Relaxed point defects in AgLi3In4S8 (P-4)

Each is one defect in a periodic cell, named by the atoms that it adds and removes. Nearby atoms may have rearranged, and its site needn't be the most stable one. Unless it was free, the lattice is the bulk crystal's, which may come from another functional.

In in place of one Ag atom (Ag3In17Li12S32, charge +1, atomic moments summing to 0.7 μB), relaxed in r2SCAN:
64
Lattice="-11.5143 0 0 0 -11.5143 0 -5.7572 -5.7572 11.2533" pbc="T T T"
Ag -5.758 -11.511 0.01
In -2.924 -8.585 0.037
In -8.592 -2.925 0.031
In -11.504 -0.023 0.023
S -4.274 -10.059 1.477
S -9.996 -9.992 1.486
S -7.227 -7.189 1.475
S -1.481 -7.183 1.464
S -10.038 -4.321 1.467
S -4.289 -4.326 1.481
S -1.543 -1.516 1.498
S -7.244 -1.448 1.471
Li -8.602 -11.529 2.882
Li -2.918 -11.494 2.886
In -11.546 -8.587 2.89
In -5.76 -8.631 2.858
Li -8.634 -5.764 2.855
Li -2.879 -5.751 2.862
In -11.487 -2.915 2.892
In -5.757 -2.876 2.854
S -4.296 -12.953 4.235
S -10.053 -12.938 4.232
S -12.977 -10.084 4.227
S -7.214 -10.075 4.236
S -10.041 -7.193 4.246
S -4.294 -7.189 4.235
S -7.223 -4.321 4.227
S -12.976 -4.324 4.252
Li -14.395 -14.379 5.634
Li -8.619 -14.387 5.62
In -11.518 -11.512 5.634
In -5.754 -11.515 5.62
Li -8.628 -8.652 5.635
Li -2.887 -8.637 5.621
In -11.504 -5.758 5.626
In -5.762 -5.754 5.609
S -12.945 -12.974 7.021
S -7.188 -12.975 7.011
S -10.084 -10.054 7.019
S -4.323 -10.049 7.008
S -12.943 -7.222 7.002
S -7.18 -7.219 7.02
S -10.072 -4.288 7.007
S -4.337 -4.291 7.015
In -14.354 -5.722 8.346
Li -11.509 -14.398 8.394
Li -5.741 -14.362 8.376
In -14.396 -11.506 8.385
In -8.634 -11.52 8.385
Li -5.78 -8.677 8.368
Li -11.521 -8.639 8.396
In -8.668 -5.789 8.361
S -15.767 -7.273 9.743
S -12.952 -15.792 9.781
S -7.25 -15.774 9.783
S -15.815 -12.995 9.77
S -10.066 -13.001 9.767
S -12.963 -10.034 9.773
S -7.218 -10.03 9.774
S -10.082 -7.236 9.782
In -14.334 -14.333 11.214
Ag -11.511 -11.516 11.23
Ag -5.757 -11.511 11.215
In -8.702 -8.695 11.217

One interstitial Li atom (Ag8In32Li25S64, charge +1), relaxed in r2SCAN:
129
Lattice="0 11.5143 -11.2533 11.5143 0 -11.2533 -11.5143 0 -11.2533" pbc="T T T"
S 1.364 10.122 -29.622
S 1.429 7.221 -26.771
S 4.302 10.061 -26.768
S -1.451 10.046 -26.72
Li 0.01 8.626 -25.353
In 2.905 11.506 -25.33
S 1.457 4.286 -23.991
S 4.308 7.248 -23.983
S -1.458 7.253 -23.983
S -4.312 10.025 -23.971
S 1.457 10.028 -23.979
S 7.203 10.041 -23.991
Ag 0.012 5.783 -22.538
In -8.617 8.634 -22.511
In -2.874 8.64 -22.504
In 2.879 8.633 -22.512
Ag 5.755 11.511 -22.514
S -1.514 4.359 -21.062
S 1.468 1.508 -21.039
S 4.263 4.304 -21.042
S -4.27 7.213 -21.046
S 1.49 7.211 -21.042
S 7.257 7.211 -21.043
S 10.056 10.009 -21.046
S -7.24 10.06 -21.039
S -1.486 10.07 -21.043
S 4.271 10.061 -21.045
Li 0.006 0.001 -19.834
In -5.766 2.879 -19.666
In 5.769 2.883 -19.672
In 0.029 3.058 -19.679
Li 8.622 5.731 -19.659
Li 2.896 5.782 -19.659
In -5.745 8.634 -19.665
In 0.005 8.646 -19.675
In 5.748 8.631 -19.673
Li 2.878 11.509 -19.655
Li 8.552 11.47 -19.675
Li -8.614 5.73 -19.641
Li -2.895 5.782 -19.641
S -1.361 1.392 -18.37
S 4.313 1.458 -18.266
S -4.301 4.317 -18.284
S 7.213 4.318 -18.27
S -7.211 7.198 -18.285
S -1.451 7.206 -18.28
S 4.305 7.197 -18.271
S -4.298 10.085 -18.277
S 1.46 10.076 -18.274
S 7.205 10.057 -18.267
S 1.491 4.374 -18.236
S 10.027 7.142 -18.238
Li -2.847 2.848 -16.939
Li 2.898 2.888 -16.867
In -5.757 5.757 -16.894
In -0.004 5.808 -16.856
In 5.758 5.758 -16.882
Li -2.877 8.64 -16.883
Li 2.883 8.64 -16.879
Li 8.622 8.627 -16.868
Li -8.664 8.665 -16.937
In 5.755 11.513 -16.887
In 0.001 0.001 -16.767
S -4.3 1.454 -15.516
S 1.454 1.47 -15.467
S 7.187 1.458 -15.487
S -7.194 4.306 -15.499
S -1.427 4.292 -15.518
S 4.329 4.304 -15.482
S 10.072 4.282 -15.466
S -4.318 7.207 -15.499
S 1.445 7.234 -15.467
S 7.188 7.212 -15.484
S -1.427 10.057 -15.491
S 4.331 10.057 -15.488
In -2.903 0.009 -14.077
Li -5.746 2.876 -14.13
Li -0.006 2.889 -14.099
Li 5.759 2.88 -14.104
In -2.885 5.734 -14.124
In -8.627 5.779 -14.123
In 2.885 5.756 -14.094
In 8.631 5.761 -14.095
Li -5.764 8.637 -14.13
Li -0.002 8.641 -14.101
Li 5.759 8.635 -14.105
S -7.199 1.474 -12.738
S -1.455 1.487 -12.726
S 4.314 1.491 -12.717
S 10.049 1.497 -12.726
S -4.306 4.267 -12.73
S 1.461 4.264 -12.729
S 7.204 4.274 -12.722
S -1.454 7.228 -12.739
S 4.312 7.244 -12.722
S 1.467 10.021 -12.724
Ag -5.753 0.005 -11.26
Ag 0.001 0.001 -11.267
In -8.591 2.915 -11.315
In -2.877 2.882 -11.258
In 2.876 2.876 -11.251
In 8.619 2.883 -11.259
Ag -0.011 5.733 -11.283
Ag -5.756 5.759 -11.269
Ag 5.758 5.76 -11.26
In -2.918 8.601 -11.316
S 1.49 1.444 -9.79
S -4.267 1.453 -9.79
S 7.245 1.454 -9.787
S -1.487 4.303 -9.788
S 4.275 4.301 -9.793
S 1.519 7.155 -9.808
Li -8.548 0.035 -8.412
Li -2.875 0.004 -8.401
In -0.002 2.868 -8.422
In -0.026 8.457 -8.428
S -1.458 1.439 -7.022
S 4.301 1.429 -7.025
S 1.454 4.308 -7.027
In -5.752 0.002 -5.632
In 0.001 0.001 -5.64
Li -2.879 2.874 -5.625
Li 2.881 2.873 -5.631
In 0.006 5.707 -5.604
S 1.43 1.457 -4.239
In -2.874 0.001 -2.868
In 2.877 0 -2.868
Li 0.007 2.873 -2.849
Ag 0.007 0.011 -0.098

One Li vacancy (Ag8In32Li23S64, charge -1), relaxed in r2SCAN:
127
Lattice="0 11.5143 -11.2533 11.5143 0 -11.2533 -11.5143 0 -11.2533" pbc="T T T"
In 0.005 8.644 -30.916
Li -2.874 11.512 -30.9
Li 2.876 11.512 -30.897
S 1.451 10.074 -29.522
Li -2.875 8.639 -28.13
In 5.74 11.511 -28.134
S 1.43 7.21 -26.741
S -1.44 10.063 -26.744
S 4.326 10.057 -26.731
Li -0.004 8.647 -25.358
S 1.456 4.271 -23.975
S -1.457 7.244 -23.972
S 4.299 7.242 -23.97
S -4.298 10.027 -23.982
S 1.45 10.04 -23.976
S 7.212 10.031 -23.97
In -2.878 2.881 -22.5
In 2.876 2.877 -22.5
Ag 0.002 5.761 -22.511
In -2.882 8.649 -22.506
In 2.868 8.652 -22.519
S 1.483 1.453 -21.034
S -1.483 4.304 -21.035
S 4.268 4.306 -21.036
S -4.267 7.211 -21.039
S 1.493 7.215 -21.04
S 7.244 7.21 -21.038
S -7.246 10.061 -21.04
S -1.477 10.066 -21.044
S 4.27 10.062 -21.04
S 10.022 10.057 -21.042
In -5.765 2.883 -19.672
In 5.764 2.874 -19.671
Li -8.635 5.754 -19.658
Li 8.635 5.751 -19.657
In -5.758 8.635 -19.667
In -0.006 8.629 -19.663
In 5.756 8.636 -19.668
In 0 2.879 -19.64
Li -2.876 5.756 -19.643
Li 2.873 5.757 -19.646
S -1.451 1.424 -18.27
S 4.298 1.448 -18.271
S -4.3 4.308 -18.27
S 1.45 4.332 -18.27
S 7.206 4.325 -18.271
S -7.208 7.19 -18.274
S -1.453 7.197 -18.27
S 4.301 7.196 -18.274
S 10.057 7.193 -18.277
S -4.308 10.081 -18.274
S 1.456 10.08 -18.277
S 7.211 10.076 -18.273
In -5.744 0.008 -16.871
In -5.743 5.759 -16.881
In 5.741 5.75 -16.872
Li -8.632 8.639 -16.877
Li -2.883 8.632 -16.877
Li 2.874 8.632 -16.877
In 0.029 0.026 -16.839
Li -2.846 2.885 -16.85
Li 2.845 2.868 -16.849
In -0.031 5.732 -16.84
S -4.319 1.452 -15.479
S 1.409 1.484 -15.459
S 7.188 1.454 -15.492
S -7.19 4.302 -15.491
S -1.409 4.273 -15.458
S 4.316 4.306 -15.479
S 10.08 4.305 -15.487
S -4.327 7.214 -15.48
S 1.44 7.209 -15.492
S 7.19 7.211 -15.491
S -1.431 10.061 -15.489
S 4.322 10.06 -15.491
In -2.836 0.029 -14.066
In 2.848 0.034 -14.13
Li -5.747 2.883 -14.1
Li 5.746 2.873 -14.101
In -2.85 5.722 -14.131
In 2.835 5.729 -14.067
In -8.632 5.758 -14.102
In 8.632 5.76 -14.097
Li -5.757 8.635 -14.098
Li 0.004 8.624 -14.106
Li 5.757 8.635 -14.105
In 2.88 11.511 -14.096
S -1.414 1.542 -12.781
S 1.411 4.22 -12.779
S -7.213 1.488 -12.719
S 4.298 1.479 -12.719
S 10.056 1.487 -12.723
S -4.302 4.28 -12.718
S 7.211 4.269 -12.72
S -1.454 7.234 -12.725
S 4.297 7.246 -12.729
S 1.455 10.028 -12.718
Ag -5.747 -0.001 -11.263
Ag -0.039 0.049 -11.301
Ag 5.75 0.008 -11.266
In -2.849 2.85 -11.3
In 2.847 2.911 -11.3
Ag 0.035 5.718 -11.301
Ag -5.753 5.754 -11.264
Ag 5.747 5.762 -11.264
In -2.87 8.621 -11.266
In 2.881 8.624 -11.253
S -4.264 1.459 -9.79
S 1.498 1.456 -9.796
S 7.247 1.45 -9.782
S -1.497 4.304 -9.796
S 4.266 4.299 -9.791
S 1.479 7.207 -9.789
Li -2.879 0.001 -8.404
Li 2.879 0.006 -8.405
In 0 2.88 -8.444
S -1.453 1.443 -7.027
S 4.306 1.433 -7.018
S 1.452 4.315 -7.025
In -0.003 0.004 -5.637
Li -2.88 2.88 -5.629
Li 2.879 2.876 -5.629
In 0 5.755 -5.637
S 1.434 1.452 -4.233
Li 0 2.878 -2.851
In -2.884 -0.001 -2.85
Ag -0.004 0.001 -0.006

One Ag vacancy (Ag7In32Li24S64, charge -1), relaxed in r2SCAN:
127
Lattice="0 11.5143 -11.2533 11.5143 0 -11.2533 -11.5143 0 -11.2533" pbc="T T T"
Li -2.831 11.482 -30.942
S 1.452 10.068 -29.534
Li 2.871 8.635 -28.137
S 1.436 7.205 -26.739
S -1.429 10.061 -26.746
S 4.321 10.059 -26.745
Li 0.002 8.633 -25.361
In -2.877 11.512 -25.361
S 1.454 4.255 -23.973
S -1.455 7.242 -23.977
S 4.3 7.24 -23.977
S -4.303 10.032 -23.976
S 1.456 10.027 -23.975
S 7.216 10.016 -23.985
In 2.834 2.818 -22.474
Ag -0.004 5.739 -22.515
Ag 5.756 5.759 -22.504
In -2.882 8.632 -22.51
In 2.882 8.632 -22.504
In 8.677 8.695 -22.474
Ag 5.774 11.51 -22.52
S 1.402 1.383 -21.121
S 10.112 10.13 -21.122
S -1.495 4.298 -21.031
S 4.26 4.293 -21.05
S -4.273 7.211 -21.038
S 1.485 7.207 -21.038
S 7.254 7.22 -21.048
S -7.261 10.069 -21.044
S -1.488 10.06 -21.039
S 4.271 10.061 -21.037
Li 2.831 0.031 -19.69
In 0.033 2.84 -19.719
In -5.738 2.867 -19.682
In 5.742 2.879 -19.67
Li 2.882 5.749 -19.651
Li -8.638 5.758 -19.654
Li -2.877 5.754 -19.654
Li 8.632 5.761 -19.651
In -5.777 8.647 -19.683
In 0.001 8.635 -19.661
In 5.771 8.634 -19.669
In 11.481 8.675 -19.719
Li -2.882 11.511 -19.648
S -1.454 1.446 -18.281
S 4.298 1.429 -18.274
S -4.302 4.319 -18.274
S 1.449 4.313 -18.282
S 7.207 4.314 -18.272
S -7.215 7.195 -18.275
S -1.458 7.196 -18.271
S 4.306 7.198 -18.272
S 10.063 7.201 -18.284
S -4.31 10.072 -18.277
S 1.452 10.079 -18.269
S 7.215 10.084 -18.274
In -0.001 0.001 -16.911
Li -2.873 2.878 -16.883
Li 2.877 2.882 -16.881
Li 8.636 2.873 -16.867
In 0.004 5.75 -16.888
In -5.759 5.757 -16.887
In 5.757 5.757 -16.88
In 11.507 5.764 -16.89
Li -2.881 8.64 -16.874
Li 2.878 8.638 -16.868
Li 8.638 8.632 -16.881
In -0.003 11.512 -16.858
In 5.745 11.508 -16.876
S 7.2 1.447 -15.472
S -4.323 1.455 -15.492
S 1.428 1.453 -15.493
S -7.191 4.301 -15.491
S -1.439 4.308 -15.484
S 4.32 4.31 -15.479
S 10.094 4.294 -15.48
S -4.327 7.211 -15.49
S 1.419 7.219 -15.48
S 7.195 7.204 -15.481
S -1.443 10.058 -15.483
S 4.313 10.066 -15.473
In 2.876 0.002 -14.107
Li -5.76 2.875 -14.105
Li -0.001 2.88 -14.107
Li 5.766 2.881 -14.098
In -8.645 5.739 -14.088
In 8.637 5.738 -14.093
In -2.873 5.773 -14.087
In 2.877 5.776 -14.092
Li -5.757 8.636 -14.105
Li 5.749 8.632 -14.1
Li 0.025 8.686 -14.057
In 8.678 0.028 -14.044
In 2.833 11.484 -14.046
S -7.221 1.497 -12.733
S -1.458 1.488 -12.722
S 4.302 1.482 -12.722
S -4.304 4.273 -12.723
S 1.453 4.273 -12.722
S 7.231 4.255 -12.705
S -1.457 7.257 -12.718
S 4.283 7.26 -12.706
S 10.138 1.383 -12.631
S 1.373 10.128 -12.634
Ag -5.777 0.008 -11.27
Ag -0.002 0.001 -11.264
In 8.704 2.826 -11.285
In -2.884 2.882 -11.251
In 2.88 2.882 -11.256
Ag 0.003 5.778 -11.259
Ag 5.756 5.758 -11.276
In 2.809 8.689 -11.285
S 7.261 1.446 -9.789
S -4.272 1.451 -9.784
S 1.488 1.452 -9.785
S -1.485 4.306 -9.785
S 4.273 4.303 -9.785
S 1.496 7.217 -9.777
Li 2.88 -0.001 -8.394
In -0.004 2.875 -8.407
S -1.456 1.432 -7.016
S 4.308 1.441 -7.025
S 1.455 4.316 -7.018
In -5.747 0.006 -5.622
Li 2.879 2.871 -5.622
S 1.439 1.453 -4.233
Li -0.026 2.822 -2.806
